Relaxed structures from a DFT study of Be on Ga's site at the As core of the 30° Shockley partial in GaAs (F-43m)

They can include metastable forms and reference structures, such as a clean host or a free molecule. Learned potentials proposed many of the starting structures, and made any amorphous part.

The defect in the dipole's cell (As288BeGa287, charge -1), relaxed in r2SCAN:
576
Lattice="21.4436 -19.6645 0.9696 20.3312 19.6645 -0.8532 0 0 16.0337" pbc="T T T"
As 12.494 9.402 -0.361
Ga 28.724 10.232 -0.289
As 17.191 6.127 -0.185
As 24.15 6.122 -0.153
Ga 19.509 6.938 -0.152
Ga 26.455 6.939 -0.206
As 19.487 9.392 -0.164
As 26.427 9.391 -0.211
Ga 14.827 10.212 -0.234
Ga 21.803 10.207 -0.159
As 14.855 12.674 -0.206
Ga 24.117 13.48 -0.152
As 21.909 2.85 -0.072
Ga 17.242 3.673 -0.12
Ga 24.214 3.669 -0.098
As 21.807 12.662 -0.123
Ga 17.187 13.487 -0.133
As 24.142 15.933 -0.077
Ga 15.154 0.391 0.046
Ga 22.018 0.397 0.045
As 17.253 15.944 -0.047
Ga 19.585 16.778 -0.02
Ga 26.859 -2.859 0.237
Ga 12.98 -2.85 0.272
As 29.295 -6.939 0.402
As 31.643 -3.585 0.395
Ga 10.731 -6.283 0.463
Ga 31.624 -6.068 0.495
As 10.762 -3.878 0.46
As 8.396 -7 0.593
Ga 6.107 -2.896 0.715
As 6.156 -0.426 0.845
Ga 34 -2.806 0.861
Ga 3.919 0.44 0.96
As 41.227 -0.423 1.098
Ga 38.938 0.413 1.159
As 4.227 2.884 1.203
As 34.163 -0.364 1.278
Ga 6.594 3.679 1.262
As 6.642 6.139 1.37
Ga 34.489 3.751 1.505
As 34.526 6.193 1.534
Ga 8.991 6.916 1.551
Ga 11.33 10.25 1.616
As 9.596 -0.609 1.725
As 11.429 2.803 1.682
As 32.19 2.997 1.674
As 13.688 6.126 1.72
Ga 29.908 7.001 1.671
As 29.892 9.44 1.692
Ga 13.74 3.665 1.79
Ga 27.677 3.68 1.849
As 27.621 6.136 1.789
Ga 16.013 6.942 1.804
As 16 9.4 1.784
As 22.961 9.389 1.841
Ga 18.325 10.212 1.837
Ga 25.271 10.204 1.803
As 25.266 12.655 1.833
As 18.427 2.855 1.908
As 25.38 2.855 1.91
Ga 20.738 3.668 1.919
As 20.677 6.122 1.861
Ga 22.989 6.936 1.852
As 18.341 12.669 1.874
Ga 20.661 13.488 1.892
As 23.215 -0.421 2.048
As 30.042 -0.408 1.954
Ga 11.793 0.382 2.028
Ga 25.516 0.402 2.009
As 20.713 15.944 1.976
Ga 23.031 16.775 1.956
As 16.259 -0.415 2.102
Ga 18.557 0.406 2.064
As 18.732 -16.787 2.208
Ga 21.045 -15.958 2.175
As 21.041 -3.685 2.19
Ga 16.399 -2.864 2.216
Ga 23.352 -2.872 2.192
As 21.108 -13.502 2.251
Ga 16.498 -12.665 2.311
Ga 23.431 -12.686 2.261
As 16.501 -10.215 2.333
As 23.451 -10.229 2.29
Ga 18.811 -9.403 2.29
Ga 25.777 -9.417 2.333
As 18.788 -6.951 2.273
As 25.768 -6.959 2.307
Ga 14.151 -6.137 2.344
Ga 21.1 -6.138 2.258
As 14.104 -3.685 2.289
As 28.051 -3.68 2.285
Ga 30.372 -2.821 2.321
Ga 28.094 -6.137 2.379
Ga 9.563 -2.99 2.387
Ga 32.169 0.656 2.376
As 30.452 -10.266 2.483
Ga 11.876 -9.43 2.464
As 11.86 -6.988 2.489
As 32.794 -6.936 2.535
Ga 7.238 -6.193 2.612
As 7.258 -3.751 2.665
Ga 7.516 0.408 2.73
Ga 35.135 -6.15 2.756
As 35.191 -3.691 2.843
Ga 37.548 -2.889 2.936
As 2.843 -0.424 2.97
Ga 0.558 0.42 3.034
As 37.791 -0.435 3.146
Ga 35.508 0.369 3.243
As 7.803 2.824 3.26
As 35.617 2.858 3.459
Ga 10.181 3.578 3.608
As 10.167 6.067 3.596
Ga 33.378 6.995 3.559
As 12.495 9.403 3.65
Ga 31.083 3.849 3.688
As 31.05 6.264 3.678
Ga 12.495 6.926 3.698
Ga 28.737 10.229 3.717
As 14.925 2.852 3.844
As 28.84 2.862 3.841
As 17.188 6.124 3.826
Ga 26.463 6.949 3.799
As 19.489 9.393 3.843
As 26.432 9.401 3.796
Ga 14.826 10.219 3.776
Ga 21.807 10.21 3.85
As 14.847 12.683 3.806
As 21.913 2.852 3.933
Ga 17.248 3.667 3.894
Ga 24.215 3.67 3.908
As 24.157 6.124 3.853
Ga 19.509 6.937 3.858
As 21.818 12.667 3.884
Ga 17.179 13.489 3.881
Ga 24.133 13.489 3.855
As 24.186 15.948 3.928
Ga 22.052 0.401 4.041
Ga 28.911 0.381 3.979
As 17.236 15.945 3.974
Ga 19.565 16.776 3.994
As 19.757 -0.417 4.06
As 26.625 -0.422 4.057
Ga 15.053 0.405 4.086
As 22.188 -16.783 4.172
Ga 17.579 -15.961 4.23
Ga 24.52 -15.956 4.183
As 17.573 -3.688 4.215
As 24.529 -3.693 4.221
Ga 19.874 -2.868 4.185
As 12.73 -0.431 4.185
As 17.64 -13.502 4.298
As 24.588 -13.5 4.269
Ga 19.951 -12.683 4.264
Ga 26.923 -12.69 4.333
As 19.966 -10.226 4.292
Ga 15.347 -9.402 4.348
Ga 22.283 -9.411 4.29
As 15.323 -6.954 4.334
As 22.265 -6.957 4.271
Ga 17.628 -6.138 4.278
Ga 24.586 -6.146 4.296
Ga 12.942 -2.876 4.293
Ga 26.847 -2.867 4.254
As 13.048 -10.234 4.435
As 26.953 -10.226 4.352
As 29.3 -6.937 4.409
As 31.66 -3.583 4.4
Ga 29.289 -9.413 4.46
Ga 10.672 -6.128 4.482
Ga 31.63 -6.068 4.501
As 10.635 -3.65 4.489
As 8.386 -6.989 4.601
Ga 6.177 -2.899 4.717
As 6.429 -0.436 4.809
Ga 34.04 -2.844 4.854
Ga 4.103 0.414 4.934
Ga 32.255 0.651 4.86
As 41.157 -0.423 5.127
Ga 38.869 0.416 5.201
As 4.255 2.872 5.202
As 34.379 -0.43 5.274
Ga 6.607 3.671 5.262
As 6.652 6.135 5.368
Ga 34.511 3.756 5.484
As 34.534 6.197 5.542
As 32.228 2.977 5.637
Ga 8.994 6.923 5.562
Ga 11.33 10.253 5.626
As 11.387 2.784 5.723
As 13.677 6.11 5.736
Ga 29.902 7.009 5.709
As 29.889 9.445 5.713
Ga 13.725 3.644 5.818
Ga 27.668 3.684 5.827
As 27.616 6.14 5.798
Ga 16.007 6.933 5.814
As 15.997 9.393 5.791
As 22.96 9.387 5.85
Ga 18.323 10.207 5.845
Ga 25.269 10.199 5.813
As 25.259 12.648 5.848
As 30.242 -0.35 5.948
As 18.435 2.856 5.917
As 25.372 2.855 5.919
Ga 20.745 3.668 5.927
As 20.68 6.122 5.868
Ga 22.991 6.934 5.857
As 18.343 12.664 5.878
Ga 20.664 13.487 5.896
Ga 23.038 16.781 5.949
Ga 18.588 0.405 6.043
Ga 25.477 0.401 6.047
As 20.72 15.943 5.973
As 16.298 -0.42 6.063
As 23.186 -0.423 6.075
As 18.718 -16.785 6.22
Ga 21.036 -15.956 6.187
As 21.036 -3.686 6.205
Ga 16.408 -2.871 6.21
Ga 23.347 -2.874 6.205
As 21.104 -13.5 6.261
Ga 16.504 -12.66 6.317
Ga 23.426 -12.679 6.272
As 16.501 -10.21 6.346
As 23.453 -10.222 6.298
Ga 18.811 -9.401 6.302
Ga 25.781 -9.41 6.345
As 18.785 -6.95 6.287
As 25.777 -6.95 6.315
Ga 14.16 -6.153 6.344
Ga 21.097 -6.139 6.27
As 14.116 -3.704 6.283
As 28.075 -3.661 6.289
Ga 30.401 -2.784 6.319
Ga 11.636 0.382 6.275
Ga 11.876 -9.436 6.439
As 11.864 -6.996 6.433
Ga 28.106 -6.124 6.385
As 30.453 -10.263 6.493
As 32.79 -6.934 6.547
Ga 7.231 -6.209 6.632
Ga 9.53 -3.004 6.622
As 7.229 -3.77 6.713
Ga 35.13 -6.147 6.777
As 35.176 -3.687 6.879
As 2.878 -0.416 6.912
Ga 7.359 0.432 6.946
Ga 37.527 -2.877 6.958
Ga 0.588 0.42 6.99
As 37.708 -0.417 7.201
As 9.525 -0.614 7.261
Ga 35.412 0.446 7.333
As 7.766 2.851 7.292
As 35.6 2.904 7.479
As 10.158 6.075 7.611
Ga 33.371 7 7.566
Ga 10.161 3.592 7.653
Ga 31.084 3.731 7.674
As 31.069 6.184 7.676
Ga 12.491 6.928 7.713
As 12.495 9.404 7.658
Ga 28.723 10.228 7.729
As 28.812 2.886 7.839
As 17.193 6.13 7.835
Ga 26.455 6.937 7.811
As 26.426 9.389 7.807
Ga 14.829 10.213 7.784
As 14.855 12.675 7.811
Ga 28.997 0.441 7.912
As 14.945 2.849 7.857
As 21.91 2.85 7.946
Ga 17.256 3.677 7.901
Ga 24.214 3.669 7.919
As 24.149 6.121 7.865
Ga 19.512 6.939 7.866
As 19.488 9.393 7.853
Ga 21.804 10.207 7.859
As 21.806 12.662 7.894
Ga 17.187 13.488 7.885
Ga 24.117 13.479 7.866
As 24.141 15.933 7.94
As 26.697 -0.41 8.033
As 17.253 15.944 7.97
Ga 19.585 16.778 7.996
As 19.716 -0.416 8.087
Ga 15.211 0.408 8.078
Ga 22.017 0.397 8.064
As 22.197 -16.784 8.172
Ga 17.58 -15.956 8.246
Ga 24.53 -15.958 8.184
As 17.557 -3.683 8.231
As 24.54 -3.685 8.226
Ga 19.861 -2.866 8.196
As 12.964 -0.452 8.179
As 17.639 -13.498 8.308
As 24.592 -13.502 8.269
Ga 19.951 -12.681 8.274
Ga 26.929 -12.701 8.338
As 19.969 -10.225 8.3
Ga 22.286 -9.409 8.3
As 22.272 -6.954 8.279
Ga 17.616 -6.135 8.29
Ga 24.592 -6.14 8.303
Ga 12.992 -2.911 8.308
Ga 26.859 -2.859 8.253
As 13.027 -10.215 8.445
As 26.955 -10.235 8.36
Ga 15.336 -9.402 8.36
As 15.308 -6.95 8.354
As 29.296 -6.94 8.42
As 31.643 -3.586 8.412
Ga 29.289 -9.417 8.472
Ga 10.732 -6.298 8.486
Ga 31.624 -6.069 8.513
As 10.759 -3.892 8.492
As 8.393 -7.004 8.611
Ga 6.106 -2.899 8.736
Ga 34 -2.807 8.878
As 6.148 -0.426 8.877
Ga 3.911 0.441 8.983
As 41.227 -0.423 9.114
Ga 38.938 0.413 9.176
As 4.229 2.883 9.223
As 34.163 -0.364 9.295
Ga 6.598 3.678 9.297
As 6.643 6.138 9.391
Ga 34.489 3.75 9.521
As 34.526 6.193 9.551
Ga 8.992 6.914 9.587
Ga 11.33 10.249 9.637
As 11.427 2.792 9.722
As 32.189 2.997 9.691
As 13.686 6.123 9.743
Ga 29.908 7 9.688
As 29.892 9.439 9.71
As 9.596 -0.62 9.788
Ga 13.738 3.662 9.824
As 27.621 6.136 9.807
Ga 16.012 6.94 9.824
As 15.999 9.399 9.802
Ga 25.27 10.203 9.82
As 18.427 2.855 9.931
As 25.38 2.855 9.927
Ga 20.738 3.668 9.938
Ga 27.677 3.679 9.866
As 20.677 6.121 9.879
Ga 22.988 6.935 9.87
As 22.96 9.388 9.859
Ga 18.324 10.211 9.855
As 18.34 12.668 9.891
As 25.264 12.654 9.851
Ga 20.66 13.487 9.91
As 30.042 -0.408 9.971
Ga 25.516 0.402 10.026
As 20.712 15.943 9.993
Ga 23.029 16.775 9.974
As 16.26 -0.411 10.148
As 23.216 -0.421 10.065
Ga 18.558 0.405 10.093
As 18.731 -16.787 10.224
Ga 21.045 -15.958 10.192
As 21.041 -3.685 10.208
Ga 16.4 -2.862 10.235
Ga 23.352 -2.872 10.209
Ga 11.791 0.376 10.156
As 21.108 -13.502 10.267
Ga 16.498 -12.665 10.327
Ga 23.43 -12.686 10.279
As 23.451 -10.229 10.307
Ga 18.811 -9.403 10.307
As 18.788 -6.951 10.29
As 25.768 -6.959 10.324
Ga 21.1 -6.138 10.274
As 14.106 -3.687 10.338
As 28.051 -3.68 10.302
Ga 30.372 -2.821 10.338
As 16.501 -10.215 10.351
Ga 25.777 -9.417 10.351
Ga 14.152 -6.139 10.373
Ga 28.094 -6.137 10.396
Ga 9.563 -3.006 10.431
Ga 32.169 0.656 10.392
As 30.453 -10.268 10.506
Ga 11.876 -9.432 10.483
As 11.861 -6.991 10.513
As 32.793 -6.936 10.553
Ga 7.236 -6.197 10.632
As 7.255 -3.755 10.686
Ga 35.135 -6.151 10.774
Ga 7.505 0.412 10.768
As 35.191 -3.692 10.86
Ga 37.547 -2.889 10.953
As 2.838 -0.425 10.992
Ga 0.555 0.42 11.052
As 37.791 -0.435 11.162
Ga 35.508 0.368 11.26
As 7.819 2.823 11.285
As 35.617 2.858 11.476
As 10.169 6.043 11.621
Ga 33.379 6.994 11.576
Ga 10.219 3.543 11.698
Ga 31.083 3.849 11.706
As 31.05 6.264 11.696
Ga 12.488 6.919 11.724
As 12.494 9.399 11.668
Ga 28.737 10.231 11.735
As 17.184 6.12 11.844
Ga 26.463 6.95 11.816
As 26.433 9.401 11.814
Ga 14.824 10.216 11.795
As 14.846 12.681 11.823
As 14.916 2.845 11.872
As 28.84 2.862 11.858
Ga 17.236 3.663 11.915
Ga 24.216 3.67 11.925
As 24.158 6.125 11.871
Ga 19.505 6.935 11.876
As 19.488 9.391 11.861
Ga 21.805 10.209 11.867
As 21.817 12.666 11.901
Ga 17.178 13.487 11.898
Ga 24.132 13.488 11.874
As 24.185 15.946 11.945
Ga 28.911 0.381 11.996
As 21.914 2.853 11.951
As 17.235 15.944 11.99
Ga 19.564 16.775 12.011
As 19.761 -0.418 12.083
As 26.626 -0.422 12.074
Ga 14.996 0.393 12.119
Ga 22.054 0.401 12.06
As 22.187 -16.783 12.189
Ga 17.579 -15.962 12.247
Ga 24.519 -15.956 12.202
As 17.573 -3.687 12.235
As 24.53 -3.693 12.237
Ga 19.873 -2.869 12.202
As 17.64 -13.502 12.314
As 24.588 -13.5 12.286
Ga 19.951 -12.683 12.28
As 19.966 -10.226 12.308
Ga 22.283 -9.411 12.307
As 22.265 -6.956 12.288
Ga 17.628 -6.136 12.296
Ga 24.586 -6.146 12.312
Ga 26.847 -2.867 12.27
Ga 12.933 -2.816 12.324
As 12.664 -0.379 12.342
Ga 26.924 -12.691 12.354
As 26.953 -10.227 12.37
Ga 15.348 -9.404 12.367
As 15.325 -6.957 12.358
As 29.299 -6.936 12.426
As 31.659 -3.583 12.417
As 13.049 -10.236 12.453
Ga 29.289 -9.412 12.48
Ga 10.673 -6.121 12.504
Ga 31.63 -6.067 12.518
As 10.642 -3.649 12.524
As 8.387 -6.987 12.62
Ga 6.175 -2.899 12.739
As 6.424 -0.439 12.837
Ga 34.04 -2.844 12.871
Ga 32.255 0.651 12.876
Ga 4.102 0.415 12.955
As 41.155 -0.424 13.144
Ga 38.868 0.416 13.218
As 4.255 2.872 13.219
As 34.379 -0.43 13.291
Ga 6.61 3.662 13.282
As 6.654 6.13 13.385
Ga 34.511 3.756 13.501
As 34.535 6.196 13.56
Ga 8.998 6.919 13.577
Ga 11.329 10.253 13.643
As 32.228 2.977 13.654
Ga 29.902 7.009 13.726
As 29.89 9.446 13.73
As 11.39 2.62 13.755
Ga 13.663 3.61 13.833
Ga 27.668 3.684 13.844
As 13.668 6.087 13.752
As 27.616 6.14 13.815
Ga 15.994 6.922 13.831
As 15.993 9.386 13.807
Ga 25.271 10.203 13.83
As 18.432 2.855 13.934
As 25.373 2.855 13.936
Ga 20.741 3.668 13.944
As 20.679 6.122 13.885
Ga 22.991 6.935 13.874
As 22.961 9.388 13.867
Ga 18.319 10.203 13.862
As 18.341 12.661 13.895
As 25.263 12.653 13.865
Ga 20.662 13.485 13.913
As 30.242 -0.35 13.965
As 20.719 15.942 13.99
Ga 23.037 16.78 13.966
As 16.29 -0.418 14.079
As 23.189 -0.423 14.093
Ga 18.578 0.404 14.058
Ga 25.479 0.401 14.064
As 18.717 -16.785 14.237
Ga 21.035 -15.956 14.204
As 21.037 -3.687 14.222
Ga 16.398 -2.866 14.226
Ga 23.347 -2.874 14.222
As 21.103 -13.5 14.278
Ga 16.504 -12.662 14.334
Ga 23.425 -12.679 14.289
As 23.452 -10.222 14.315
Ga 18.812 -9.401 14.319
As 18.786 -6.95 14.304
As 25.776 -6.949 14.332
Ga 21.097 -6.139 14.286
As 14.108 -3.696 14.298
As 28.075 -3.66 14.306
Ga 30.401 -2.784 14.336
Be 11.623 0.369 14.299
As 16.503 -10.213 14.363
Ga 25.78 -9.409 14.361
Ga 14.158 -6.143 14.361
Ga 28.106 -6.123 14.402
As 30.453 -10.265 14.508
Ga 11.876 -9.434 14.456
As 11.865 -6.996 14.451
As 32.79 -6.934 14.564
Ga 7.235 -6.197 14.649
Ga 9.529 -2.939 14.641
As 7.241 -3.759 14.731
Ga 35.13 -6.148 14.794
As 35.176 -3.688 14.895
As 2.875 -0.417 14.929
Ga 37.527 -2.877 14.975
Ga 0.587 0.42 15.007
Ga 7.414 0.406 14.961
As 9.625 -0.545 15.22
As 37.708 -0.417 15.218
As 7.769 2.842 15.307
Ga 35.412 0.445 15.35
As 35.6 2.904 15.497
Ga 10.178 3.571 15.613
As 10.161 6.062 15.619
Ga 33.371 7 15.583
Ga 31.085 3.731 15.691
As 31.069 6.184 15.693
Ga 12.487 6.925 15.72
Ga 28.998 0.441 15.929
As 14.938 2.841 15.861
As 28.812 2.886 15.856
As 12.891 -0.41 16.046
As 19.717 -0.416 16.098
As 26.698 -0.41 16.05
As 22.196 -16.784 16.188
Ga 24.528 -15.959 16.199
As 17.555 -3.682 16.244
As 24.54 -3.685 16.243
Ga 19.859 -2.867 16.212
Ga 17.58 -15.956 16.263
As 17.639 -13.499 16.326
As 24.592 -13.502 16.285
Ga 19.951 -12.681 16.292
As 19.969 -10.225 16.317
Ga 22.286 -9.409 16.317
As 22.272 -6.954 16.296
Ga 17.616 -6.133 16.306
Ga 24.592 -6.14 16.32
Ga 26.929 -12.701 16.35
As 26.954 -10.234 16.375
Ga 15.336 -9.403 16.376
As 15.309 -6.952 16.366
As 13.028 -10.215 16.461
Ga 29.288 -9.415 16.485
